Relaxed structures from a DFT study of Bi on Si's site in SiC (P63mc)

They can include metastable forms and reference structures, such as a clean host or a free molecule. Learned potentials proposed many of the starting structures, and made any amorphous part.

A periodic cell (1 Bi, 48 C and 47 Si atoms, net moment 1 μB), relaxed in HSE06:
96
Lattice="0 0 10.0772 9.2335 5.3309 0 0 10.6619 0" pbc="T T T"
Si 4.631 2.674 -0.001
Si 0.001 5.332 0.004
Si 6.161 5.333 0.004
Si 1.54 7.978 -0.001
Si 3.079 10.662 0.004
C 1.752 2.788 1.818
C 7.423 8.181 1.791
C 0.025 10.338 1.791
C 0 5.32 1.893
C 6.175 5.341 1.894
C 3.111 5.354 1.885
C 1.556 7.939 1.885
C 4.568 8.011 1.882
C 3.069 10.667 1.892
C 6.112 10.706 1.885
C 4.652 13.343 1.885
C 7.683 13.278 1.882
Si 4.628 4.449 2.517
Si 1.582 4.488 2.518
Si 0 7.095 2.515
Si 3.079 7.099 2.514
Si 6.084 7.132 2.512
Bi 9.199 7.083 2.472
Si 1.569 9.692 2.516
Si 4.605 9.78 2.513
Si 7.638 9.842 2.516
Si 6.148 12.444 2.514
Si 3.137 12.452 2.518
Si 7.681 15.03 2.512
C 3.078 1.781 4.416
C 1.542 4.44 4.415
C 4.62 4.444 4.412
C 0 7.104 4.41
C 3.08 7.106 4.407
C 6.16 7.113 4.41
C 1.538 9.767 4.414
C 4.614 9.775 4.41
C 7.69 9.773 4.413
C 6.154 12.441 4.407
C 7.7 15.103 4.41
C 0.006 1.78 4.649
Si 4.623 2.669 5.037
Si 0 5.33 5.036
Si 3.085 5.334 5.037
Si 6.159 5.333 5.033
Si 1.542 7.987 5.035
Si 4.612 7.999 5.033
Si 3.078 10.661 5.034
Si 6.15 10.668 5.034
Si 7.695 13.32 5.033
Si 1.568 2.682 5.094
Si 7.67 8.015 5.095
Si 0.005 10.63 5.092
C 4.624 2.669 6.921
C 0.001 5.326 6.925
C 3.085 5.335 6.921
C 6.162 5.334 6.925
C 1.542 7.987 6.918
C 4.609 7.997 6.916
C 3.075 10.664 6.924
C 6.149 10.668 6.917
C 7.692 13.319 6.917
C 1.559 2.677 6.967
C 7.676 8.008 6.967
C 0.001 10.639 6.964
Si 0.002 3.558 7.572
Si 3.103 3.568 7.562
Si 1.544 6.213 7.556
Si 4.622 6.224 7.556
Si 7.694 6.218 7.574
Si 0.001 8.854 7.555
Si 3.072 8.884 7.554
Si 6.129 8.9 7.555
Si 1.544 11.548 7.57
Si 7.692 11.545 7.554
Si 4.615 11.557 7.555
Si 6.163 14.216 7.556
C 3.112 3.573 9.435
C 1.547 6.208 9.449
C 0.001 8.839 9.423
C 3.066 8.887 9.448
C 6.117 8.909 9.424
C 7.691 11.539 9.449
C 4.611 11.563 9.448
C 0.002 3.557 9.468
C 4.627 6.229 9.451
C 7.701 6.223 9.472
C 1.543 11.55 9.465
C 6.169 14.219 9.451
Si 1.578 2.687 10.037
Si 7.646 8.031 10.03
Si 0.007 10.603 10.03
Si 3.093 5.339 10.076
Si 4.601 8.006 10.073
Si 6.139 10.672 10.076
Si 7.695 13.309 10.073

A periodic cell (1 Bi, 48 C and 47 Si atoms, net moment 1 μB), relaxed in DD-RSH-CAM:
96
Lattice="0 0 10.0772 9.2335 5.3309 0 0 10.6619 0" pbc="T T T"
Si 0.003 5.331 0.003
Si 6.164 5.336 0.002
Si 3.082 10.663 0.004
C 1.747 2.782 1.823
C 7.439 8.171 1.8
C 0.026 10.358 1.804
C 0 5.317 1.891
C 3.112 5.35 1.882
C 6.18 5.345 1.892
C 1.551 7.942 1.884
C 4.569 8.011 1.88
C 3.067 10.669 1.893
C 6.117 10.699 1.884
C 4.654 13.347 1.882
C 7.686 13.279 1.88
Si 1.58 4.493 2.52
Si 4.631 4.451 2.518
Si -0.001 7.092 2.514
Si 3.076 7.098 2.512
Si 6.075 7.129 2.516
Bi 9.194 7.096 2.477
Si 1.575 9.691 2.52
Si 4.604 9.78 2.512
Si 7.641 9.844 2.519
Si 3.146 12.449 2.521
Si 6.148 12.441 2.512
Si 7.673 15.025 2.516
C 3.078 1.78 4.415
C 1.543 4.439 4.415
C 4.622 4.445 4.412
C 3.075 7.104 4.406
C 6.152 7.113 4.411
C 1.534 9.765 4.414
C 4.607 9.775 4.409
C 7.685 9.774 4.414
C 6.152 12.438 4.406
C 9.231 12.43 4.41
C 7.7 15.099 4.411
C 0.003 1.777 4.639
Si 4.624 2.67 5.036
Si 3.086 5.333 5.036
Si 6.161 5.333 5.033
Si 1.537 7.984 5.035
Si 4.606 8 5.033
Si 3.073 10.662 5.037
Si 6.144 10.666 5.035
Si 9.232 10.657 5.035
Si 7.693 13.316 5.034
Si 1.572 2.683 5.091
Si 7.661 8.016 5.09
Si 0.001 10.622 5.095
C 4.624 2.669 6.921
C 0 5.327 6.924
C 3.085 5.335 6.921
C 6.16 5.333 6.925
C 1.54 7.985 6.918
C 4.606 7.998 6.917
C 3.075 10.663 6.926
C 6.147 10.668 6.918
C 7.691 13.317 6.918
C 1.554 2.673 6.965
C 7.678 8.005 6.963
C 0.001 10.642 6.967
Si 0.001 3.56 7.57
Si 3.101 3.567 7.559
Si 1.543 6.212 7.556
Si 4.622 6.225 7.555
Si 7.692 6.218 7.573
Si 0 8.853 7.555
Si 3.07 8.884 7.555
Si 6.13 8.899 7.553
Si 1.546 11.547 7.573
Si 7.691 11.543 7.555
Si 4.614 11.557 7.556
Si 6.163 14.216 7.555
C 3.116 3.575 9.436
C 1.548 6.209 9.448
C 4.632 6.231 9.45
C 0.004 8.842 9.427
C 3.068 8.89 9.448
C 6.119 8.909 9.425
C 7.695 11.539 9.448
C 4.613 11.563 9.448
C 6.173 14.223 9.45
C 1.543 0.892 9.469
C 0.005 3.555 9.466
C 7.708 6.227 9.473
Si 1.581 2.691 10.033
Si 7.65 8.034 10.026
Si 0.01 10.605 10.028
Si 3.095 5.343 10.074
Si 1.543 7.977 10.076
Si 4.6 8.007 10.073
Si 6.141 10.674 10.076
Si 4.637 13.336 10.074
Si 7.695 13.308 10.072

A periodic cell (48 C and 48 Si atoms), relaxed in HSE06:
96
Lattice="0 0 10.0772 9.2335 5.3309 0 0 10.6619 0" pbc="T T T"
Si 0 0 0
Si 1.539 2.666 0
Si 4.617 2.666 0
Si 0 5.331 0
Si 3.078 5.331 0
Si 6.156 5.331 0
Si 1.539 7.996 0
Si 4.617 7.996 0
Si 7.694 7.996 0
Si 3.078 10.662 0
Si 6.156 10.662 0
Si 7.694 13.327 0
C 0 0 1.889
C 1.539 2.666 1.889
C 4.617 2.666 1.889
C 0 5.331 1.889
C 3.078 5.331 1.889
C 6.156 5.331 1.889
C 1.539 7.996 1.889
C 4.617 7.996 1.889
C 7.694 7.996 1.889
C 3.078 10.662 1.889
C 6.156 10.662 1.889
C 7.694 13.327 1.889
Si 0 1.777 2.52
Si 3.078 1.777 2.52
Si 1.539 4.442 2.52
Si 4.617 4.443 2.52
Si 7.694 4.442 2.52
Si 0 7.108 2.52
Si 3.078 7.108 2.52
Si 6.156 7.108 2.52
Si 1.539 9.773 2.52
Si 4.617 9.773 2.52
Si 7.694 9.773 2.52
Si 6.156 12.439 2.52
C 0 1.777 4.415
C 3.078 1.777 4.415
C 1.539 4.442 4.415
C 4.617 4.443 4.415
C 7.694 4.442 4.415
C 0 7.108 4.415
C 3.078 7.108 4.415
C 6.156 7.108 4.415
C 1.539 9.773 4.415
C 4.617 9.773 4.415
C 7.694 9.773 4.415
C 6.156 12.439 4.415
Si 0 0 5.038
Si 1.539 2.666 5.038
Si 4.617 2.666 5.038
Si 0 5.331 5.038
Si 3.078 5.331 5.038
Si 6.156 5.331 5.038
Si 1.539 7.996 5.038
Si 4.617 7.996 5.038
Si 7.694 7.996 5.038
Si 3.078 10.662 5.038
Si 6.156 10.662 5.038
Si 7.694 13.327 5.038
C 0 0 6.927
C 1.539 2.666 6.927
C 4.617 2.666 6.927
C 0 5.331 6.927
C 3.078 5.331 6.927
C 6.156 5.331 6.927
C 1.539 7.996 6.927
C 4.617 7.996 6.927
C 7.694 7.996 6.927
C 3.078 10.662 6.927
C 6.156 10.662 6.927
C 7.694 13.327 6.927
Si 1.539 0.888 7.558
Si 0 3.554 7.558
Si 3.078 3.554 7.558
Si 6.156 3.554 7.558
Si 1.539 6.219 7.558
Si 4.617 6.219 7.558
Si 7.694 6.219 7.558
Si 0 8.885 7.558
Si 3.078 8.885 7.558
Si 6.156 8.885 7.558
Si 4.617 11.55 7.558
Si 7.694 11.55 7.558
C 1.539 0.888 9.453
C 0 3.554 9.453
C 3.078 3.554 9.453
C 6.156 3.554 9.453
C 1.539 6.219 9.453
C 4.617 6.219 9.453
C 7.694 6.219 9.453
C 0 8.885 9.453
C 3.078 8.885 9.453
C 6.156 8.885 9.453
C 4.617 11.55 9.453
C 7.694 11.55 9.453

A periodic cell (1 Bi, 48 C and 47 Si atoms, charge +1), relaxed in HSE06:
96
Lattice="0 0 10.0772 9.2335 5.3309 0 0 10.6619 0" pbc="T T T"
C 1.739 2.781 1.804
C 7.496 8.109 1.804
C 9.232 15.764 1.804
C 6.166 5.337 1.891
C 3.107 5.355 1.883
C 1.544 7.956 1.883
C 4.581 8.011 1.883
C 9.232 10.648 1.891
C 3.065 10.668 1.891
C 6.123 10.685 1.883
C 4.653 13.34 1.883
C 7.689 13.29 1.883
Bi 0 1.776 2.521
Si 4.624 4.447 2.52
Si 1.58 4.499 2.518
Si 3.076 7.107 2.517
Si 6.084 7.115 2.518
Si 1.564 9.707 2.518
Si 4.604 9.779 2.52
Si 7.65 9.828 2.518
Si 3.147 12.446 2.518
Si 6.154 12.438 2.517
Si 9.232 12.426 2.52
Si 7.665 15.039 2.518
C 3.076 1.781 4.412
C 1.541 4.439 4.412
C 4.619 4.444 4.412
C 3.077 7.107 4.407
C 6.156 7.111 4.412
C 1.533 9.772 4.412
C 4.612 9.775 4.412
C 7.69 9.769 4.412
C 6.155 12.438 4.407
C 9.232 12.434 4.412
C 7.698 15.102 4.412
C 9.232 7.107 4.66
Si -0.001 5.329 5.039
Si 3.085 5.336 5.038
Si 6.156 5.331 5.039
Si 1.539 7.987 5.038
Si 4.608 8 5.038
Si 3.076 10.662 5.039
Si 6.147 10.667 5.038
Si 4.625 13.331 5.038
Si 7.694 13.317 5.038
Si 1.577 2.687 5.102
Si 7.656 8.018 5.101
Si -0.001 10.617 5.101
C 0 5.327 6.925
C 3.083 5.335 6.92
C 6.158 5.332 6.925
C 1.54 7.989 6.92
C 4.61 7.999 6.92
C 3.075 10.664 6.925
C 6.15 10.666 6.92
C 4.624 13.33 6.92
C 7.694 13.319 6.92
C 1.557 2.676 6.967
C 7.676 8.006 6.966
C 0 10.641 6.966
Si 0.001 3.56 7.567
Si 3.104 3.568 7.558
Si 1.543 6.214 7.553
Si 4.62 6.225 7.553
Si 7.689 6.215 7.566
Si 0.001 8.855 7.558
Si 3.072 8.884 7.553
Si 6.131 8.899 7.557
Si 1.545 11.547 7.567
Si 7.692 11.545 7.553
Si 4.615 11.556 7.553
Si 6.163 14.215 7.553
C 3.112 3.574 9.433
C 1.544 6.21 9.449
C 4.625 6.228 9.449
C 0.002 8.847 9.433
C 3.069 8.887 9.449
C 6.124 8.904 9.432
C 7.692 11.541 9.449
C 4.611 11.559 9.449
C 6.168 14.218 9.449
C 1.539 0.89 9.462
C 0.001 3.552 9.462
C 7.697 6.22 9.461
Si 1.579 2.689 10.015
Si 7.655 8.019 10.015
Si 0 10.616 10.015
Si 0 5.331 10.075
Si 3.09 5.34 10.071
Si 6.155 5.331 10.075
Si 1.541 7.981 10.071
Si 4.603 8.002 10.07
Si 3.078 10.662 10.075
Si 6.143 10.671 10.07
Si 4.631 13.333 10.071
Si 7.694 13.312 10.07

A periodic cell (1 Bi, 48 C and 47 Si atoms, atomic moments summing to 0.4 μB), relaxed in HSE06:
96
Lattice="0 0 10.0772 9.2335 5.3309 0 0 10.6619 0" pbc="T T T"
Si 4.632 2.674 -0.001
Si 0.001 5.332 0.004
Si 6.162 5.334 0.005
Si 1.54 7.977 -0.001
Si 3.079 10.662 0.004
C 1.762 2.794 1.814
C 7.413 8.187 1.786
C 0.025 10.327 1.787
C 0 5.319 1.894
C 6.176 5.342 1.895
C 3.112 5.354 1.885
C 1.556 7.937 1.885
C 4.567 8.012 1.882
C 3.068 10.667 1.893
C 6.111 10.706 1.884
C 4.653 13.344 1.885
C 7.683 13.276 1.882
Si 4.629 4.449 2.517
Si 1.584 4.49 2.518
Si 0 7.094 2.514
Si 3.079 7.099 2.514
Si 6.081 7.133 2.512
Bi 9.196 7.081 2.468
Si 1.57 9.69 2.516
Si 4.604 9.781 2.513
Si 7.636 9.844 2.515
Si 6.148 12.444 2.514
Si 3.139 12.452 2.519
Si 7.68 15.028 2.512
C 3.079 1.781 4.416
C 1.543 4.44 4.415
C 4.621 4.444 4.412
C 0 7.103 4.41
C 3.08 7.106 4.407
C 6.159 7.114 4.41
C 1.538 9.766 4.414
C 4.614 9.775 4.41
C 7.689 9.774 4.413
C 6.154 12.44 4.407
C 7.7 15.103 4.41
C 0.006 1.78 4.663
Si 4.624 2.669 5.037
Si 0 5.33 5.036
Si 3.086 5.334 5.037
Si 6.16 5.333 5.034
Si 1.542 7.986 5.035
Si 4.612 7.999 5.033
Si 3.078 10.662 5.035
Si 6.149 10.668 5.034
Si 7.695 13.32 5.033
Si 1.57 2.683 5.096
Si 7.669 8.016 5.097
Si 0.005 10.629 5.093
C 4.625 2.669 6.921
C 0.001 5.326 6.926
C 3.085 5.335 6.921
C 6.162 5.334 6.925
C 1.542 7.986 6.918
C 4.608 7.997 6.916
C 3.075 10.664 6.924
C 6.149 10.669 6.917
C 7.692 13.319 6.917
C 1.56 2.677 6.969
C 7.675 8.008 6.968
C 0.001 10.638 6.965
Si 0.002 3.558 7.573
Si 3.104 3.568 7.562
Si 1.544 6.213 7.556
Si 4.622 6.225 7.556
Si 7.694 6.218 7.574
Si 0.001 8.852 7.554
Si 3.072 8.884 7.554
Si 6.128 8.901 7.555
Si 1.544 11.548 7.571
Si 7.692 11.544 7.554
Si 4.614 11.557 7.555
Si 6.164 14.216 7.556
C 3.114 3.574 9.435
C 1.547 6.208 9.449
C 0.001 8.837 9.422
C 3.066 8.887 9.448
C 6.115 8.91 9.423
C 7.691 11.539 9.449
C 4.61 11.563 9.449
C 0.002 3.556 9.468
C 4.628 6.23 9.451
C 7.702 6.223 9.472
C 1.542 11.55 9.466
C 6.17 14.219 9.451
Si 1.58 2.688 10.035
Si 7.645 8.033 10.028
Si 0.007 10.601 10.028
Si 3.094 5.339 10.076
Si 4.6 8.007 10.073
Si 6.138 10.673 10.076
Si 7.695 13.308 10.073

A periodic cell (1 Bi, 48 C and 47 Si atoms, charge -1), relaxed in HSE06:
96
Lattice="0 0 10.0772 9.2335 5.3309 0 0 10.6619 0" pbc="T T T"
Si 4.633 2.677 0.013
Si 0.001 5.333 0.019
Si 3.096 5.339 0.013
Si 6.17 5.339 0.019
Si 1.538 7.973 0.015
Si 4.597 8.011 0.007
Si 3.081 10.661 0.019
Si 6.134 10.672 0.015
Si 7.697 13.304 0.007
C 1.766 2.795 1.837
C 7.355 8.25 1.784
C 0.052 10.247 1.786
C 4.652 2.687 1.894
C 0.002 5.322 1.903
C 3.116 5.349 1.894
C 6.188 5.348 1.906
C 1.568 7.92 1.896
C 4.556 8.011 1.888
C 3.072 10.667 1.903
C 6.104 10.726 1.895
C 7.679 13.268 1.888
Bi 9.151 7.062 2.436
Si 1.583 4.483 2.525
Si 4.635 4.453 2.522
Si 0.002 7.096 2.514
Si 3.084 7.089 2.518
Si 6.08 7.15 2.511
Si 1.578 9.675 2.522
Si 4.608 9.781 2.511
Si 7.627 9.857 2.521
Si 3.136 12.456 2.526
Si 6.143 12.452 2.518
Si 7.695 15.019 2.511
C 3.08 1.783 4.426
C 1.545 4.44 4.425
C 4.623 4.446 4.42
C 0 7.103 4.415
C 3.081 7.102 4.413
C 6.159 7.118 4.414
C 1.541 9.76 4.423
C 4.612 9.775 4.413
C 7.685 9.781 4.422
C 6.153 12.444 4.413
C 7.706 15.102 4.414
C 0.011 1.782 4.666
Si 4.624 2.671 5.044
Si 0 5.329 5.039
Si 3.087 5.333 5.044
Si 6.166 5.337 5.033
Si 1.543 7.984 5.039
Si 4.612 7.999 5.035
Si 3.077 10.662 5.039
Si 6.147 10.671 5.038
Si 7.695 13.321 5.035
Si 1.565 2.68 5.099
Si 7.676 8.017 5.094
Si 0.01 10.635 5.094
C 4.624 2.671 6.93
C 0 5.326 6.931
C 3.087 5.334 6.93
C 6.164 5.336 6.93
C 1.541 7.983 6.923
C 4.605 7.996 6.92
C 3.074 10.664 6.931
C 6.146 10.67 6.922
C 7.689 13.317 6.92
C 1.561 2.678 6.979
C 7.674 8.009 6.972
C 0.002 10.637 6.972
Si 0.001 3.558 7.585
Si 3.103 3.568 7.576
Si 1.544 6.212 7.566
Si 4.624 6.225 7.565
Si 7.698 6.221 7.587
Si 0 8.85 7.56
Si 3.07 8.884 7.563
Si 6.125 8.901 7.56
Si 1.544 11.548 7.585
Si 7.691 11.543 7.563
Si 4.614 11.558 7.566
Si 6.165 14.219 7.565
C 3.112 3.574 9.449
C 0.001 8.831 9.423
C 6.109 8.913 9.422
C 0.002 3.557 9.48
C 1.55 6.206 9.458
C 4.632 6.231 9.46
C 7.711 6.229 9.487
C 3.063 8.887 9.455
C 7.689 11.536 9.456
C 1.544 11.551 9.48
C 4.61 11.567 9.457
C 6.173 14.223 9.46
Si 1.576 2.687 10.063
Si 7.635 8.046 10.053
Si 0.014 10.587 10.053

A periodic cell (48 C and 48 Si atoms), relaxed in DD-RSH-CAM:
96
Lattice="0 0 10.0772 9.2335 5.3309 0 0 10.6619 0" pbc="T T T"
Si 0 0 0
Si 1.539 2.666 0
Si 4.617 2.666 0
Si 0 5.331 0
Si 3.078 5.331 0
Si 6.156 5.331 0
Si 1.539 7.996 0
Si 4.617 7.996 0
Si 7.694 7.996 0
Si 3.078 10.662 0
Si 6.156 10.662 0
Si 7.694 13.327 0
C 0 0 1.889
C 1.539 2.666 1.889
C 4.617 2.666 1.889
C 0 5.331 1.889
C 3.078 5.331 1.889
C 6.156 5.331 1.889
C 1.539 7.996 1.889
C 4.617 7.996 1.889
C 7.694 7.996 1.889
C 3.078 10.662 1.889
C 6.156 10.662 1.889
C 7.694 13.327 1.889
Si 0 1.777 2.52
Si 3.078 1.777 2.52
Si 1.539 4.442 2.52
Si 4.617 4.443 2.52
Si 7.694 4.442 2.52
Si 0 7.108 2.52
Si 3.078 7.108 2.52
Si 6.156 7.108 2.52
Si 1.539 9.773 2.52
Si 4.617 9.773 2.52
Si 7.694 9.773 2.52
Si 6.156 12.439 2.52
C 0 1.777 4.415
C 3.078 1.777 4.415
C 1.539 4.442 4.415
C 4.617 4.443 4.415
C 7.694 4.442 4.415
C 0 7.108 4.415
C 3.078 7.108 4.415
C 6.156 7.108 4.415
C 1.539 9.773 4.415
C 4.617 9.773 4.415
C 7.694 9.773 4.415
C 6.156 12.439 4.415
Si 0 0 5.038
Si 1.539 2.666 5.038
Si 4.617 2.666 5.038
Si 0 5.331 5.038
Si 3.078 5.331 5.038
Si 6.156 5.331 5.038
Si 1.539 7.996 5.038
Si 4.617 7.996 5.038
Si 7.694 7.996 5.038
Si 3.078 10.662 5.038
Si 6.156 10.662 5.038
Si 7.694 13.327 5.038
C 0 0 6.927
C 1.539 2.666 6.927
C 4.617 2.666 6.927
C 0 5.331 6.927
C 3.078 5.331 6.927
C 6.156 5.331 6.927
C 1.539 7.996 6.927
C 4.617 7.996 6.927
C 7.694 7.996 6.927
C 3.078 10.662 6.927
C 6.156 10.662 6.927
C 7.694 13.327 6.927
Si 1.539 0.888 7.558
Si 0 3.554 7.558
Si 3.078 3.554 7.558
Si 6.156 3.554 7.558
Si 1.539 6.219 7.558
Si 4.617 6.219 7.558
Si 7.694 6.219 7.558
Si 0 8.885 7.558
Si 3.078 8.885 7.558
Si 6.156 8.885 7.558
Si 4.617 11.55 7.558
Si 7.694 11.55 7.558
C 1.539 0.888 9.453
C 0 3.554 9.453
C 3.078 3.554 9.453
C 6.156 3.554 9.453
C 1.539 6.219 9.453
C 4.617 6.219 9.453
C 7.694 6.219 9.453
C 0 8.885 9.453
C 3.078 8.885 9.453
C 6.156 8.885 9.453
C 4.617 11.55 9.453
C 7.694 11.55 9.453

A periodic cell (1 Bi, 48 C and 47 Si atoms, charge +1), relaxed in DD-RSH-CAM:
96
Lattice="0 0 10.0772 9.2335 5.3309 0 0 10.6619 0" pbc="T T T"
C 1.744 2.784 1.803
C 7.49 8.112 1.802
C 9.231 15.757 1.802
C 6.165 5.336 1.89
C 3.107 5.356 1.883
C 1.544 7.956 1.883
C 4.581 8.011 1.883
C 9.232 10.648 1.891
C 3.065 10.668 1.891
C 6.123 10.686 1.883
C 4.654 13.34 1.883
C 7.689 13.29 1.883
Bi 0 1.776 2.519
Si 4.624 4.447 2.52
Si 1.579 4.499 2.519
Si 3.076 7.107 2.517
Si 6.084 7.114 2.518
Si 1.564 9.707 2.518
Si 4.604 9.778 2.52
Si 7.65 9.829 2.518
Si 3.147 12.446 2.519
Si 6.154 12.438 2.517
Si 9.231 12.426 2.52
Si 7.664 15.039 2.519
C 3.076 1.781 4.413
C 1.541 4.439 4.413
C 4.619 4.444 4.412
C 3.077 7.107 4.407
C 6.155 7.111 4.412
C 1.533 9.771 4.412
C 4.611 9.775 4.412
C 7.69 9.769 4.412
C 6.155 12.438 4.407
C 9.232 12.433 4.412
C 7.697 15.102 4.412
C 9.232 7.107 4.665
Si -0.001 5.329 5.039
Si 3.085 5.336 5.038
Si 6.156 5.331 5.039
Si 1.539 7.986 5.038
Si 4.607 8 5.038
Si 3.076 10.662 5.039
Si 6.147 10.667 5.038
Si 4.625 13.331 5.038
Si 7.694 13.317 5.038
Si 1.577 2.687 5.101
Si 7.656 8.018 5.101
Si -0.001 10.617 5.101
C 0 5.327 6.925
C 3.084 5.335 6.921
C 6.158 5.332 6.925
C 1.54 7.988 6.92
C 4.609 7.999 6.92
C 3.075 10.663 6.925
C 6.149 10.666 6.92
C 4.624 13.33 6.92
C 7.694 13.319 6.92
C 1.558 2.676 6.966
C 7.676 8.006 6.966
C 0 10.64 6.966
Si 0.001 3.56 7.566
Si 3.105 3.569 7.558
Si 1.543 6.214 7.553
Si 4.62 6.225 7.553
Si 7.69 6.215 7.566
Si 0.001 8.855 7.558
Si 3.072 8.884 7.553
Si 6.13 8.9 7.558
Si 1.545 11.547 7.566
Si 7.692 11.544 7.553
Si 4.615 11.556 7.553
Si 6.163 14.215 7.553
C 3.113 3.574 9.433
C 1.544 6.21 9.449
C 4.625 6.228 9.449
C 0.002 8.847 9.433
C 3.069 8.887 9.449
C 6.124 8.905 9.432
C 7.692 11.541 9.449
C 4.611 11.559 9.449
C 6.168 14.218 9.449
C 1.539 0.89 9.461
C 0.001 3.553 9.461
C 7.697 6.22 9.461
Si 1.579 2.689 10.015
Si 7.655 8.019 10.015
Si 0 10.616 10.015
Si 0 5.331 10.075
Si 3.09 5.34 10.071
Si 6.155 5.331 10.075
Si 1.541 7.981 10.071
Si 4.603 8.003 10.071
Si 3.078 10.662 10.075
Si 6.143 10.671 10.071
Si 4.631 13.333 10.071
Si 7.694 13.312 10.071

A periodic cell (1 Bi, 48 C and 47 Si atoms, atomic moments summing to 0.4 μB), relaxed in DD-RSH-CAM:
96
Lattice="0 0 10.0772 9.2335 5.3309 0 0 10.6619 0" pbc="T T T"
Si 4.632 2.674 -0.001
Si 0.002 5.334 0.004
Si 6.161 5.334 0.005
Si 1.541 7.978 0
Si 3.081 10.661 0.004
Si 6.139 10.673 -0.001
C 1.76 2.792 1.815
C 7.416 8.188 1.79
C 0.027 10.328 1.79
C 0 5.32 1.893
C 6.176 5.342 1.894
C 3.111 5.353 1.885
C 1.556 7.938 1.886
C 4.568 8.011 1.882
C 3.069 10.667 1.892
C 6.112 10.707 1.885
C 4.652 13.343 1.885
C 7.684 13.278 1.882
Si 4.628 4.449 2.516
Si 1.582 4.49 2.518
Si 0 7.095 2.514
Si 3.08 7.098 2.512
Si 6.082 7.131 2.513
Bi 9.195 7.08 2.463
Si 1.572 9.69 2.517
Si 4.605 9.78 2.512
Si 7.637 9.846 2.517
Si 6.148 12.445 2.512
Si 3.138 12.451 2.519
Si 7.679 15.029 2.513
C 3.078 1.781 4.416
C 1.542 4.44 4.415
C 4.62 4.444 4.411
C -0.001 7.103 4.41
C 3.079 7.105 4.406
C 6.158 7.113 4.41
C 1.538 9.766 4.414
C 4.613 9.774 4.409
C 7.689 9.774 4.414
C 6.154 12.44 4.406
C 7.699 15.102 4.41
C 0.005 1.779 4.657
Si 4.624 2.669 5.037
Si 0 5.33 5.036
Si 3.085 5.334 5.037
Si 6.159 5.332 5.033
Si 1.542 7.985 5.035
Si 4.611 7.999 5.033
Si 3.078 10.661 5.034
Si 6.148 10.668 5.035
Si 7.694 13.319 5.034
Si 1.57 2.683 5.094
Si 7.667 8.016 5.095
Si 0.004 10.627 5.092
C 4.624 2.669 6.921
C 0 5.327 6.925
C 3.085 5.334 6.921
C 6.161 5.333 6.925
C 1.541 7.986 6.918
C 4.609 7.997 6.917
C 3.075 10.663 6.924
C 6.149 10.668 6.918
C 7.692 13.319 6.917
C 1.559 2.677 6.967
C 7.675 8.008 6.967
C 0.001 10.639 6.964
Si 0.002 3.559 7.573
Si 3.103 3.568 7.563
Si 1.544 6.213 7.556
Si 4.622 6.224 7.556
Si 7.694 6.218 7.574
Si 0.001 8.853 7.556
Si 3.072 8.884 7.554
Si 6.128 8.901 7.556
Si 1.545 11.548 7.571
Si 7.691 11.545 7.554
Si 4.614 11.557 7.555
Si 6.163 14.216 7.556
C 3.112 3.574 9.437
C 1.548 6.209 9.449
C 0.002 8.84 9.424
C 3.067 8.887 9.448
C 6.118 8.909 9.425
C 7.691 11.54 9.449
C 4.612 11.563 9.448
C 0.003 3.559 9.468
C 4.628 6.23 9.451
C 7.702 6.223 9.473
C 1.545 11.55 9.466
C 6.17 14.22 9.451
Si 1.578 2.687 10.035
Si 7.648 8.032 10.03
Si 0.008 10.604 10.029
Si 3.094 5.34 10.076
Si 4.6 8.007 10.073
Si 7.695 13.309 10.074

A periodic cell (1 Bi, 48 C and 47 Si atoms, charge -1), relaxed in DD-RSH-CAM:
96
Lattice="0 0 10.0772 9.2335 5.3309 0 0 10.6619 0" pbc="T T T"
Si 4.634 2.677 0.013
Si 0.002 5.336 0.019
Si 3.096 5.34 0.013
Si 6.169 5.339 0.019
Si 1.539 7.975 0.016
Si 4.598 8.011 0.008
Si 3.084 10.66 0.019
Si 6.136 10.672 0.015
Si 7.697 13.305 0.007
C 1.762 2.792 1.838
C 7.365 8.246 1.791
C 0.054 10.256 1.792
C 4.651 2.686 1.894
C 0.003 5.324 1.903
C 3.115 5.348 1.893
C 6.188 5.348 1.905
C 1.568 7.924 1.897
C 4.559 8.01 1.888
C 3.074 10.666 1.903
C 6.108 10.724 1.896
C 7.679 13.27 1.888
Bi 9.152 7.062 2.432
Si 1.582 4.483 2.525
Si 4.634 4.452 2.521
Si 0.002 7.098 2.513
Si 3.084 7.089 2.516
Si 6.08 7.148 2.512
Si 1.58 9.677 2.524
Si 4.609 9.78 2.51
Si 7.63 9.858 2.523
Si 3.135 12.454 2.526
Si 6.143 12.452 2.516
Si 7.693 15.02 2.512
C 3.078 1.782 4.425
C 1.544 4.439 4.424
C 4.621 4.444 4.418
C -0.001 7.103 4.414
C 3.08 7.101 4.411
C 6.158 7.117 4.414
C 1.54 9.76 4.424
C 4.612 9.775 4.413
C 7.684 9.78 4.423
C 6.152 12.443 4.411
C 7.704 15.101 4.414
C 0.008 1.781 4.658
Si 4.623 2.671 5.043
Si -0.001 5.33 5.039
Si 3.086 5.333 5.043
Si 6.164 5.335 5.032
Si 1.543 7.983 5.04
Si 4.611 7.999 5.035
Si 3.077 10.661 5.039
Si 6.146 10.671 5.039
Si 7.694 13.32 5.036
Si 1.565 2.679 5.097
Si 7.674 8.016 5.094
Si 0.008 10.633 5.094
C 4.622 2.671 6.929
C 0 5.326 6.931
C 3.086 5.333 6.93
C 6.163 5.335 6.929
C 1.54 7.984 6.924
C 4.605 7.996 6.92
C 3.074 10.663 6.931
C 6.146 10.669 6.923
C 7.689 13.318 6.921
C 1.558 2.676 6.977
C 7.674 8.009 6.971
C 0.001 10.638 6.971
Si 0 3.559 7.585
Si 3.102 3.567 7.576
Si 1.544 6.212 7.566
Si 4.623 6.224 7.565
Si 7.696 6.22 7.588
Si -0.001 8.85 7.563
Si 3.071 8.884 7.563
Si 6.125 8.901 7.562
Si 1.544 11.548 7.585
Si 7.69 11.544 7.564
Si 4.614 11.557 7.566
Si 6.163 14.218 7.565
C 3.112 3.573 9.45
C 0.002 8.835 9.426
C 6.113 8.912 9.426
C 0.003 3.56 9.48
C 1.552 6.208 9.457
C 4.633 6.232 9.46
C 7.711 6.229 9.488
C 3.065 8.887 9.455
C 7.691 11.538 9.456
C 1.547 11.55 9.48
C 4.613 11.567 9.457
C 6.174 14.223 9.459
Si 1.575 2.687 10.062
Si 7.64 8.045 10.054
Si 0.015 10.592 10.054
